Relaxed structures: Fm-3m Pt(111) on C2/c SrSiO3(10-1)

14 cells of Pt(111) on 1 of SrSiO3(10-1), with [2-31] along [010]; the film is strained by +2.6% and −3.3% in the plane and +0.5% along its normal. The learned potential PET-MAD placed the film on the substrate, for up to three pairs of terminations. DFT then relaxed up to 6 Å on each side of the interface, with the rest of the substrate held and the rest of the film rigid, and the same atoms of each slab alone.

The interface (O72Pt84Si24Sr24), relaxed in r2SCAN+rVV10:
204
Lattice="7.1194 0 0 0 13.0894 0 0 0 46.08" pbc="T T F"
O 2.652 4.014 6.818
O 0.899 10.55 6.817
Sr 1.597 2.084 7.808
Sr 1.968 8.631 7.808
Si 3.199 4.836 8.034
Si 0.361 11.38 8.033
O 4.858 4.779 8.257
O 5.822 11.328 8.261
O 2.848 6.376 8.367
O 0.72 12.918 8.362
O 6.605 2.725 8.5
O 4.081 9.27 8.494
Si 5.866 3.917 9.242
Si 4.815 10.461 9.241
Sr 5.453 0.608 9.38
O 2.6 3.989 9.393
Sr 5.224 7.15 9.379
O 0.963 10.532 9.39
O 2.925 1.468 9.991
O 0.639 8.012 9.988
O 6.627 5.027 10.11
O 4.05 11.567 10.111
O 4.903 3.101 10.35
O 5.778 9.644 10.347
Si 3.258 2.953 10.504
Si 0.304 9.496 10.502
Sr 1.66 5.887 10.81
Sr 1.899 12.432 10.81
O 6.477 0.153 11.469
O 4.201 6.697 11.469
O 2.894 3.55 11.933
O 0.666 10.095 11.931
Sr 5.401 4.478 12.519
Sr 5.278 11.023 12.519
Si 6.816 0.875 12.845
Si 3.863 7.42 12.845
O 1.352 0.754 13.029
O 2.208 7.298 13.029
O 6.443 2.378 13.223
O 0.46 5.364 13.185
O 4.236 8.922 13.223
O 3.1 11.909 13.185
Sr 1.78 3.199 14.064
Si 1.192 6.471 14.064
O 4.501 6.471 14.064
Sr 1.78 9.743 14.064
Si 2.368 13.016 14.064
O 6.178 13.016 14.064
O 3.1 1.034 14.942
O 4.236 4.02 14.904
O 0.46 7.578 14.942
O 6.443 10.565 14.904
O 2.208 5.644 15.098
O 1.352 12.189 15.098
Si 3.863 5.522 15.283
Si 6.816 12.067 15.283
Sr 5.278 1.92 15.608
Sr 5.401 8.464 15.608
O 0.657 2.791 16.223
O 2.903 9.335 16.223
O 4.216 6.254 16.656
O 6.463 12.799 16.656
Sr 1.841 0.581 17.27
Sr 1.718 7.125 17.27
Si 0.303 3.523 17.596
Si 3.256 10.068 17.596
O 5.767 3.401 17.78
O 4.912 9.946 17.78
O 4.02 1.466 17.936
O 6.659 8.011 17.936
O 0.676 5.025 17.974
O 2.884 11.57 17.974
O 0.942 2.574 18.815
Si 4.751 2.574 18.815
Sr 5.34 5.846 18.815
O 2.618 9.118 18.815
Si 5.928 9.118 18.815
Sr 5.34 12.391 18.815
O 0.676 0.122 19.655
O 4.02 3.681 19.693
O 2.884 6.667 19.655
O 6.659 10.226 19.693
O 5.767 1.747 19.849
O 4.912 8.291 19.849
Si 0.303 1.625 20.034
Si 3.256 8.169 20.034
Sr 1.837 4.57 20.364
Sr 1.732 11.117 20.373
O 6.472 5.492 20.916
O 4.237 12.039 20.944
O 0.657 2.343 21.413
O 2.891 8.897 21.402
Sr 5.215 3.181 22.023
Sr 5.481 9.741 22.005
Si 6.829 6.132 22.328
Si 3.867 12.683 22.353
O 1.348 5.961 22.517
O 2.231 12.492 22.528
O 4.182 1.088 22.834
O 3.059 4.022 22.781
O 6.5 7.625 22.806
O 0.524 10.558 22.842
Sr 1.706 1.905 23.547
O 6.152 5.117 23.453
Sr 1.85 8.433 23.531
O 4.556 11.693 23.495
Si 2.324 5.164 23.629
Si 1.267 11.714 23.666
O 4.195 9.199 24.198
O 3.076 6.355 24.345
O 6.425 2.691 24.351
O 0.508 12.92 24.355
O 1.279 4.353 24.638
Si 6.76 4.204 24.715
Si 3.957 10.692 24.692
O 2.332 10.952 24.697
Sr 5.149 7.136 25.035
Sr 5.542 0.537 25.089
O 6.062 5.011 25.905
O 4.821 11.263 25.909
Pt 1.98 1.442 27.891
Pt 6.567 2.352 27.946
Pt 4.002 3.279 27.95
Pt 1.507 4.22 27.946
Pt 6.082 5.142 27.916
Pt 3.487 6.124 27.938
Pt 0.971 7.092 27.899
Pt 2.985 8.89 27.901
Pt 0.465 9.865 27.911
Pt 4.997 10.816 27.881
Pt 4.502 0.55 28.018
Pt 5.549 8.02 27.966
Pt 2.447 11.769 27.98
Pt 7.071 12.7 27.965
Pt 0.991 2.701 30.228
Pt 5.569 3.635 30.213
Pt 3.027 4.575 30.231
Pt 0.492 5.512 30.181
Pt 5.07 6.429 30.184
Pt 2.533 7.381 30.235
Pt 7.103 8.309 30.216
Pt 4.544 9.27 30.179
Pt 1.997 10.178 30.214
Pt 6.574 11.109 30.174
Pt 4.032 12.046 30.24
Pt 6.07 0.835 30.261
Pt 3.518 1.78 30.27
Pt 1.5 12.994 30.264
Pt 6.612 6.739 32.446
Pt 6.097 9.547 32.444
Pt 3.053 0.191 32.487
Pt 0.51 1.136 32.474
Pt 5.088 2.082 32.486
Pt 2.535 3.015 32.48
Pt 7.114 3.952 32.459
Pt 4.572 4.886 32.457
Pt 2.027 5.817 32.469
Pt 4.084 7.681 32.463
Pt 1.526 8.605 32.463
Pt 3.549 10.469 32.461
Pt 1.002 11.401 32.472
Pt 5.592 12.339 32.463
Pt 4.598 0.492 34.706
Pt 2.056 1.427 34.706
Pt 6.633 2.362 34.706
Pt 4.09 3.297 34.706
Pt 1.547 4.232 34.706
Pt 6.124 5.167 34.706
Pt 3.581 6.102 34.706
Pt 1.039 7.037 34.706
Pt 5.615 7.972 34.706
Pt 3.073 8.907 34.706
Pt 0.53 9.842 34.706
Pt 5.107 10.777 34.706
Pt 2.564 11.712 34.706
Pt 0.022 12.647 34.706
Pt 6.144 0.81 36.962
Pt 3.601 1.745 36.962
Pt 1.059 2.68 36.962
Pt 5.635 3.615 36.962
Pt 3.093 4.55 36.962
Pt 0.55 5.485 36.962
Pt 5.127 6.42 36.962
Pt 2.584 7.355 36.962
Pt 0.042 8.29 36.962
Pt 4.618 9.225 36.962
Pt 2.076 10.16 36.962
Pt 6.652 11.095 36.962
Pt 4.11 12.03 36.962
Pt 1.567 12.965 36.962
Pt 3.108 0.191 39.259
Pt 0.565 1.126 39.259
Pt 5.142 2.061 39.259
Pt 2.6 2.996 39.259
Pt 0.057 3.931 39.259
Pt 4.634 4.866 39.259
Pt 2.091 5.801 39.259
Pt 6.668 6.736 39.259
Pt 4.125 7.671 39.259
Pt 1.583 8.606 39.259
Pt 6.159 9.541 39.259
Pt 3.617 10.476 39.259
Pt 1.074 11.411 39.259
Pt 5.651 12.346 39.259

The strained slab of Fm-3m Pt(111) alone (Pt84), relaxed in r2SCAN+rVV10:
84
Lattice="7.1194 0 0 0 13.0894 0 0 0 25.6" pbc="T T F"
Pt 4.544 0.534 7.179
Pt 2.002 1.47 7.179
Pt 6.579 2.404 7.179
Pt 4.036 3.34 7.179
Pt 1.493 4.274 7.179
Pt 6.07 5.209 7.179
Pt 3.527 6.144 7.179
Pt 0.985 7.079 7.179
Pt 5.561 8.014 7.179
Pt 3.019 8.949 7.179
Pt 0.476 9.884 7.179
Pt 5.053 10.819 7.179
Pt 2.51 11.754 7.179
Pt 7.087 12.69 7.178
Pt 6.111 0.858 9.459
Pt 3.569 1.793 9.458
Pt 1.026 2.728 9.458
Pt 5.603 3.663 9.458
Pt 3.06 4.598 9.458
Pt 0.518 5.533 9.458
Pt 5.095 6.468 9.458
Pt 2.552 7.403 9.458
Pt 0.009 8.338 9.458
Pt 4.586 9.273 9.458
Pt 2.043 10.208 9.458
Pt 6.62 11.143 9.458
Pt 4.077 12.078 9.458
Pt 1.535 13.013 9.458
Pt 3.095 0.235 11.694
Pt 0.553 1.17 11.694
Pt 5.129 2.105 11.694
Pt 2.587 3.04 11.694
Pt 0.044 3.975 11.694
Pt 4.621 4.91 11.694
Pt 2.078 5.844 11.694
Pt 6.655 6.779 11.694
Pt 4.112 7.714 11.694
Pt 1.57 8.649 11.694
Pt 6.147 9.584 11.694
Pt 3.604 10.519 11.694
Pt 1.061 11.454 11.694
Pt 5.638 12.389 11.694
Pt 4.649 0.534 13.929
Pt 2.106 1.469 13.929
Pt 6.683 2.404 13.929
Pt 4.14 3.339 13.929
Pt 1.598 4.274 13.929
Pt 6.175 5.209 13.929
Pt 3.632 6.144 13.929
Pt 1.089 7.079 13.929
Pt 5.666 8.014 13.929
Pt 3.123 8.949 13.929
Pt 0.581 9.884 13.929
Pt 5.157 10.819 13.929
Pt 2.615 11.754 13.929
Pt 0.072 12.689 13.929
Pt 6.194 0.853 16.185
Pt 3.652 1.788 16.185
Pt 1.109 2.723 16.185
Pt 5.686 3.657 16.185
Pt 3.143 4.592 16.185
Pt 0.601 5.527 16.185
Pt 5.177 6.462 16.185
Pt 2.635 7.397 16.185
Pt 0.092 8.332 16.185
Pt 4.669 9.267 16.185
Pt 2.126 10.202 16.185
Pt 6.703 11.137 16.185
Pt 4.16 12.072 16.185
Pt 1.618 13.007 16.185
Pt 3.159 0.233 18.482
Pt 0.616 1.168 18.482
Pt 5.193 2.103 18.482
Pt 2.65 3.038 18.482
Pt 0.107 3.973 18.482
Pt 4.684 4.908 18.482
Pt 2.142 5.843 18.482
Pt 6.718 6.778 18.482
Pt 4.176 7.713 18.482
Pt 1.633 8.648 18.482
Pt 6.21 9.583 18.482
Pt 3.667 10.518 18.482
Pt 1.124 11.453 18.482
Pt 5.701 12.388 18.482
